Relaxed structures: P-62m TaN(10-10) on P41212 TeO2(110)

7 cells of TaN(10-10) on 2 of TeO2(110), with [1-21-6] along [001]; the film is strained by +0.5% and −3.2% in the plane and +1.3% along its normal. The learned potential PET-MAD placed the film on the substrate, for up to three pairs of terminations. DFT then relaxed up to 6 Å on each side of the interface, with the rest of the substrate held and the rest of the film rigid, and the same atoms of each slab alone.

The strained slab of P-62m TaN(10-10) alone (63 N and 63 Ta atoms), relaxed in r2SCAN+rVV10:
126
Lattice="0 7.6001 0 -13.5083 0 0 0 0 25.6" pbc="T T F"
Ta -0.998 1.046 6.764
Ta -6.787 2.131 6.764
Ta -12.576 3.217 6.764
Ta -4.857 4.303 6.764
Ta -10.646 5.388 6.764
Ta -2.928 6.474 6.764
Ta -8.717 7.56 6.764
N -6.66 0.104 6.894
N -12.449 1.19 6.894
N -4.73 2.276 6.894
N -10.519 3.362 6.894
N -2.8 4.447 6.894
N -8.589 5.533 6.894
N -0.87 6.619 6.894
N -2.813 0.681 7.794
N -8.603 1.767 7.794
N -0.884 2.853 7.794
N -6.673 3.939 7.794
N -12.462 5.024 7.794
N -4.743 6.11 7.794
N -10.533 7.196 7.794
Ta -4.937 0.576 8.161
Ta -10.726 1.662 8.161
Ta -3.007 2.748 8.161
Ta -8.796 3.833 8.161
Ta -1.077 4.919 8.161
Ta -6.866 6.005 8.161
Ta -12.656 7.091 8.161
Ta -2.069 0.049 9.626
Ta -7.858 1.135 9.626
Ta -0.139 2.22 9.626
Ta -5.928 3.306 9.626
Ta -11.718 4.392 9.626
Ta -3.999 5.478 9.626
Ta -9.788 6.563 9.626
N -12.105 0.927 9.66
N -4.386 2.013 9.66
N -10.175 3.099 9.66
N -2.456 4.185 9.66
N -8.246 5.27 9.66
N -0.527 6.356 9.66
N -6.316 7.442 9.66
Ta -4.944 0.582 11.166
Ta -10.733 1.668 11.166
Ta -3.014 2.753 11.166
Ta -8.804 3.839 11.166
Ta -1.085 4.925 11.166
Ta -6.874 6.011 11.166
Ta -12.663 7.096 11.166
N -2.8 0.664 11.427
N -8.589 1.75 11.427
N -0.87 2.836 11.427
N -6.659 3.921 11.427
N -12.449 5.007 11.427
N -4.73 6.093 11.427
N -10.519 7.179 11.427
N -6.658 0.127 12.401
N -12.447 1.213 12.401
N -4.728 2.299 12.401
N -10.517 3.384 12.401
N -2.798 4.47 12.401
N -8.588 5.556 12.401
N -0.869 6.641 12.401
Ta -8.809 0.038 12.685
Ta -1.09 1.124 12.685
Ta -6.879 2.21 12.685
Ta -12.669 3.296 12.685
Ta -4.95 4.381 12.685
Ta -10.739 5.467 12.685
Ta -3.02 6.553 12.685
N -2.461 0.387 14.209
Ta -11.709 0.589 14.192
N -8.25 1.473 14.209
Ta -3.99 1.674 14.192
N -0.531 2.559 14.209
Ta -9.78 2.76 14.192
N -6.32 3.644 14.209
Ta -2.061 3.846 14.192
N -12.11 4.73 14.209
Ta -7.85 4.932 14.192
N -4.391 5.816 14.209
Ta -0.131 6.017 14.192
N -10.18 6.902 14.209
Ta -5.92 7.103 14.192
Ta -8.793 0.026 15.716
Ta -1.074 1.112 15.716
Ta -6.864 2.197 15.716
Ta -12.653 3.283 15.716
Ta -4.934 4.369 15.716
Ta -10.723 5.455 15.716
Ta -3.004 6.54 15.716
N -6.641 0.105 15.969
N -12.43 1.19 15.969
N -4.711 2.276 15.969
N -10.5 3.362 15.969
N -2.781 4.447 15.969
N -8.57 5.533 15.969
N -0.851 6.619 15.969
N -2.762 0.628 17.045
N -8.552 1.714 17.045
N -0.833 2.8 17.045
N -6.622 3.886 17.045
N -12.411 4.971 17.045
N -4.692 6.057 17.045
N -10.481 7.143 17.045
Ta -4.972 0.597 17.284
Ta -10.761 1.683 17.284
Ta -3.042 2.769 17.284
Ta -8.832 3.854 17.284
Ta -1.113 4.94 17.284
Ta -6.902 6.026 17.284
Ta -12.691 7.112 17.284
N -12.189 1.006 18.655
N -4.47 2.091 18.655
N -10.26 3.177 18.655
N -2.541 4.263 18.655
N -8.33 5.349 18.655
N -0.611 6.434 18.655
N -6.4 7.52 18.655
Ta -2.064 0.026 18.806
Ta -7.853 1.111 18.806
Ta -0.134 2.197 18.806
Ta -5.923 3.283 18.806
Ta -11.713 4.369 18.806
Ta -3.994 5.454 18.806
Ta -9.783 6.54 18.806

The strained slab of P-62m TaN(10-10) alone (63 N and 63 Ta atoms), relaxed in r2SCAN+rVV10:
126
Lattice="0 7.6001 0 -13.5083 0 0 0 0 25.6" pbc="T T F"
N -1.397 0.317 6.944
Ta -5.717 0.454 6.856
N -9.116 1.402 6.944
Ta -13.436 1.54 6.856
N -3.326 2.488 6.944
Ta -7.647 2.625 6.856
N -11.045 3.574 6.944
Ta -1.857 3.711 6.856
N -5.256 4.659 6.944
Ta -9.576 4.797 6.856
N -12.975 5.745 6.944
Ta -3.787 5.883 6.856
N -7.186 6.831 6.944
Ta -11.506 6.968 6.856
Ta -2.774 1.042 8.326
Ta -10.493 2.128 8.326
Ta -4.704 3.214 8.326
Ta -12.423 4.3 8.326
Ta -6.633 5.385 8.326
Ta -0.844 6.471 8.326
Ta -8.563 7.557 8.326
N -10.758 0.002 8.6
N -4.969 1.088 8.6
N -12.688 2.174 8.6
N -6.899 3.26 8.6
N -1.109 4.345 8.6
N -8.829 5.431 8.6
N -3.039 6.517 8.6
N -1.084 0.56 9.645
N -8.803 1.645 9.645
N -3.014 2.731 9.645
N -10.733 3.817 9.645
N -4.944 4.903 9.645
N -12.662 5.988 9.645
N -6.873 7.074 9.645
Ta -12.452 0.476 9.894
Ta -6.663 1.562 9.894
Ta -0.873 2.648 9.894
Ta -8.592 3.733 9.894
Ta -2.803 4.819 9.894
Ta -10.522 5.905 9.894
Ta -4.733 6.99 9.894
N -5.292 0.82 11.402
Ta -9.544 1.029 11.413
N -13.011 1.906 11.402
Ta -3.755 2.115 11.413
N -7.222 2.992 11.402
Ta -11.474 3.2 11.413
N -1.433 4.077 11.402
Ta -5.685 4.286 11.413
N -9.152 5.163 11.402
Ta -13.404 5.372 11.413
N -3.362 6.249 11.402
Ta -7.615 6.457 11.413
N -11.081 7.335 11.402
Ta -1.825 7.543 11.413
Ta -12.44 0.483 12.912
Ta -6.65 1.569 12.912
Ta -0.861 2.654 12.912
Ta -8.58 3.74 12.912
Ta -2.791 4.826 12.912
Ta -10.51 5.911 12.912
Ta -4.721 6.997 12.912
N -1.083 0.571 13.197
N -8.802 1.657 13.197
N -3.013 2.743 13.197
N -10.732 3.828 13.197
N -4.943 4.914 13.197
N -12.662 6 13.197
N -6.873 7.085 13.197
N -10.732 0.028 14.156
N -4.943 1.114 14.156
N -12.662 2.2 14.156
N -6.873 3.285 14.156
N -1.083 4.371 14.156
N -8.802 5.457 14.156
N -3.013 6.543 14.156
Ta -2.796 1.028 14.45
Ta -10.515 2.114 14.45
Ta -4.726 3.2 14.45
Ta -12.445 4.285 14.45
Ta -6.656 5.371 14.45
Ta -0.867 6.457 14.45
Ta -8.586 7.543 14.45
Ta -5.682 0.496 15.941
Ta -13.401 1.582 15.941
Ta -7.612 2.668 15.941
Ta -1.822 3.753 15.941
Ta -9.541 4.839 15.941
Ta -3.752 5.925 15.941
Ta -11.471 7.011 15.941
N -1.438 0.28 15.981
N -9.156 1.365 15.981
N -3.367 2.451 15.981
N -11.086 3.537 15.981
N -5.297 4.623 15.981
N -13.016 5.708 15.981
N -7.227 6.794 15.981
Ta -2.849 0.988 17.487
Ta -10.568 2.074 17.487
Ta -4.778 3.159 17.487
Ta -12.497 4.245 17.487
Ta -6.708 5.331 17.487
Ta -0.919 6.417 17.487
Ta -8.638 7.502 17.487
N -5.008 1.07 17.826
N -12.727 2.156 17.826
N -6.938 3.242 17.826
N -1.148 4.327 17.826
N -8.867 5.413 17.826
N -3.078 6.499 17.826
N -10.797 7.585 17.826
Ta -12.627 0.333 18.799
N -1.175 0.475 18.804
Ta -6.838 1.419 18.799
N -8.895 1.56 18.804
Ta -1.049 2.505 18.799
N -3.105 2.646 18.804
Ta -8.768 3.591 18.799
N -10.824 3.732 18.804
Ta -2.978 4.676 18.799
N -5.035 4.817 18.804
Ta -10.697 5.762 18.799
N -12.754 5.903 18.804
Ta -4.908 6.848 18.799
N -6.965 6.989 18.804

The interface (63 N, 96 O, 63 Ta and 48 Te atoms), relaxed in r2SCAN+rVV10:
270
Lattice="0 7.6001 0 -13.5083 0 0 0 0 48" pbc="T T F"
O -8.369 2.938 6.608
O -1.615 2.938 6.608
Te -9.871 2.231 7.304
Te -3.117 2.231 7.304
Te -7.262 7.58 7.413
Te -0.508 7.58 7.413
O -9.163 0.399 7.61
O -2.409 0.399 7.61
O -13.187 1.213 8.53
O -6.433 1.213 8.53
O -7.305 6.059 8.48
O -0.55 6.059 8.48
O -9.71 2.478 9.213
O -2.956 2.478 9.213
O -10.588 5.314 9.316
O -3.834 5.314 9.316
O -12.237 3.252 10.085
O -5.483 3.252 10.085
O -8.152 4.215 10.338
O -1.398 4.215 10.338
Te -10.238 3.938 10.464
Te -3.483 3.938 10.464
Te -13.419 1.886 10.604
Te -6.665 1.886 10.604
Te -6.966 5.653 10.561
Te -0.212 5.653 10.561
Te -10.203 7.555 10.733
Te -3.449 7.555 10.733
O -12.25 0.441 11.034
O -5.496 0.441 11.034
O -8.158 7.076 10.962
O -1.403 7.076 10.962
O -9.763 1.356 11.953
O -3.009 1.356 11.953
O -10.59 6.146 11.951
O -3.836 6.146 11.951
O -13.097 2.395 12.618
O -6.343 2.395 12.618
O -7.132 5.246 12.661
O -0.378 5.246 12.661
O -8.795 3.311 13.575
O -2.041 3.311 13.575
O -11.467 4.289 13.575
O -4.713 4.289 13.575
Te -6.754 3.8 13.828
Te 0 3.8 13.828
Te -9.977 1.9 13.982
Te -3.223 1.9 13.982
Te -10.286 5.7 13.982
Te -3.531 5.7 13.982
Te -6.754 0 14.136
Te 0 0 14.136
O -8.795 0.489 14.389
O -2.041 0.489 14.389
O -11.467 7.111 14.389
O -4.713 7.111 14.389
O -13.101 1.411 15.318
O -6.347 1.411 15.318
O -7.161 6.189 15.318
O -0.407 6.189 15.318
O -9.724 2.389 16.023
O -2.97 2.389 16.023
O -10.539 5.211 16.023
O -3.784 5.211 16.023
O -12.172 3.311 16.952
O -5.418 3.311 16.952
O -8.09 4.289 16.952
O -1.336 4.289 16.952
Te -10.131 3.8 17.205
Te -3.377 3.8 17.205
Te -13.354 1.9 17.359
Te -6.6 1.9 17.359
Te -6.909 5.7 17.359
Te -0.154 5.7 17.359
Te -10.131 0 17.513
Te -3.377 0 17.513
O -12.172 0.489 17.766
O -5.418 0.489 17.766
O -8.09 7.111 17.766
O -1.336 7.111 17.766
O -9.724 1.411 18.695
O -2.97 1.411 18.695
O -10.539 6.189 18.695
O -3.784 6.189 18.695
O -13.101 2.389 19.4
O -6.347 2.389 19.4
O -7.161 5.211 19.4
O -0.407 5.211 19.4
O -8.795 3.311 20.329
O -2.041 3.311 20.329
O -11.467 4.289 20.329
O -4.713 4.289 20.329
Te -6.754 3.8 20.582
Te 0 3.8 20.582
Te -9.977 1.9 20.736
Te -3.223 1.9 20.736
Te -10.286 5.7 20.736
Te -3.531 5.7 20.736
Te -6.754 0 20.89
Te 0 0 20.89
O -8.795 0.489 21.143
O -2.041 0.489 21.143
O -11.467 7.111 21.143
O -4.713 7.111 21.143
O -13.064 1.437 22.032
O -6.25 1.424 22.01
O -7.084 6.165 22.08
O -0.432 6.241 22.123
O -9.749 2.518 22.74
O -10.656 5.195 22.778
O -3.836 5.219 22.813
O -3.177 2.335 22.932
O -1.395 4.191 23.681
O -8.193 4.466 23.906
Te -3.697 0.205 24.007
Te -6.819 2.071 24.05
O -12.305 3.171 23.966
O -5.481 3.422 23.987
Te -10.213 3.825 24.039
Te -10.3 0.285 24.119
Te -0.022 1.734 24.134
Te -3.421 3.874 24.059
O -8.104 7.512 24.137
Te -0.136 5.534 24.211
Te -7.038 5.939 24.221
O -12.304 0.315 24.505
O -5.507 0.665 24.521
O -1.386 6.871 24.697
O -9.981 1.75 25.203
O -3.775 6.376 25.395
O -2.995 1.181 25.471
O -10.165 6.652 25.635
O -7.165 2.287 25.973
O -0.185 2.044 26.135
O -0.313 4.936 26.17
O -7.494 5.966 26.234
Te -2.52 7.125 26.694
Te -8.749 7.258 26.9
Te -12.855 3.507 27.111
Te -6.058 3.182 27.336
O -2.697 5.256 27.579
O -4.156 7.537 27.751
O -9.13 4.64 28.145
O -11.143 7.314 28.233
Ta -10.168 5.871 29.16
Ta -8.165 3.58 29.404
Ta -2.619 4.759 29.372
N -7.83 0.271 29.535
Ta -12.33 0.477 29.458
N -2.113 1.368 29.547
Ta -6.316 1.512 29.484
Ta -0.664 2.628 29.475
N -11.683 4.683 29.501
N -6.019 5.649 29.54
N -0.227 6.799 29.534
Ta -4.521 6.904 29.486
N -9.709 2.422 29.569
N -4.064 3.462 29.556
Ta -9.175 1.038 30.93
Ta -11.123 3.225 30.863
Ta -13.093 5.393 30.903
Ta -7.273 6.45 30.936
Ta -1.538 7.542 30.942
Ta -3.429 2.113 30.953
Ta -5.371 4.266 30.954
N -9.498 6.5 31.043
N -11.413 1.097 31.154
N -13.33 3.287 31.181
N -7.541 4.322 31.201
N -1.764 5.429 31.178
N -3.686 7.597 31.227
N -5.603 2.163 31.251
N -7.526 0.537 32.247
N -1.723 1.644 32.248
N -9.466 2.729 32.237
N -11.388 4.905 32.2
N -5.591 5.969 32.25
N -13.316 7.077 32.227
N -3.658 3.807 32.251
Ta -9.255 4.815 32.445
Ta -11.176 6.989 32.444
Ta -5.39 0.453 32.499
Ta -13.099 1.57 32.464
Ta -7.331 2.626 32.496
Ta -1.52 3.736 32.474
Ta -3.454 5.888 32.488
N -11.732 0.815 33.977
Ta -2.472 1.023 34.007
N -5.946 1.9 34
Ta -10.201 2.114 34
N -0.143 2.998 33.99
Ta -4.408 3.19 34.01
N -7.885 4.075 33.988
Ta -12.117 4.293 33.985
N -2.075 5.162 33.994
Ta -6.341 5.359 34.01
N -9.815 6.241 33.969
Ta -0.54 6.459 33.996
N -4.009 7.327 33.998
Ta -8.277 7.531 34.007
Ta -5.368 0.482 35.499
Ta -13.087 1.568 35.499
Ta -7.298 2.654 35.499
Ta -1.509 3.74 35.499
Ta -9.228 4.825 35.499
Ta -3.438 5.911 35.499
Ta -11.157 6.997 35.499
N -7.52 0.571 35.784
N -1.731 1.656 35.784
N -9.45 2.742 35.784
N -3.661 3.828 35.784
N -11.38 4.913 35.784
N -5.59 5.999 35.784
N -13.309 7.085 35.784
N -3.661 0.028 36.743
N -11.38 1.113 36.743
N -5.59 2.199 36.743
N -13.309 3.285 36.743
N -7.52 4.37 36.743
N -1.731 5.456 36.743
N -9.45 6.542 36.743
Ta -9.233 1.028 37.038
Ta -3.444 2.114 37.038
Ta -11.163 3.199 37.038
Ta -5.374 4.285 37.038
Ta -13.093 5.371 37.038
Ta -7.303 6.456 37.038
Ta -1.514 7.542 37.038
Ta -12.119 0.496 38.528
Ta -6.33 1.581 38.528
Ta -0.54 2.667 38.528
Ta -8.259 3.753 38.528
Ta -2.47 4.839 38.528
Ta -10.189 5.924 38.528
Ta -4.4 7.01 38.528
N -7.874 0.279 38.568
N -2.085 1.365 38.568
N -9.804 2.451 38.568
N -4.015 3.536 38.568
N -11.734 4.622 38.568
N -5.945 5.708 38.568
N -0.155 6.794 38.568
Ta -9.285 0.987 40.074
Ta -3.496 2.073 40.074
Ta -11.215 3.159 40.074
Ta -5.426 4.245 40.074
Ta -13.145 5.33 40.074
Ta -7.356 6.416 40.074
Ta -1.566 7.502 40.074
N -11.444 1.07 40.413
N -5.655 2.155 40.413
N -13.374 3.241 40.413
N -7.585 4.327 40.413
N -1.796 5.413 40.413
N -9.515 6.498 40.413
N -3.726 7.584 40.413
Ta -5.556 0.333 41.386
N -7.612 0.474 41.391
Ta -13.275 1.419 41.386
N -1.823 1.56 41.391
Ta -7.485 2.504 41.386
N -9.542 2.646 41.391
Ta -1.696 3.59 41.386
N -3.753 3.731 41.391
Ta -9.415 4.676 41.386
N -11.472 4.817 41.391
Ta -3.626 5.761 41.386
N -5.683 5.903 41.391
Ta -11.345 6.847 41.386
N -13.402 6.988 41.391
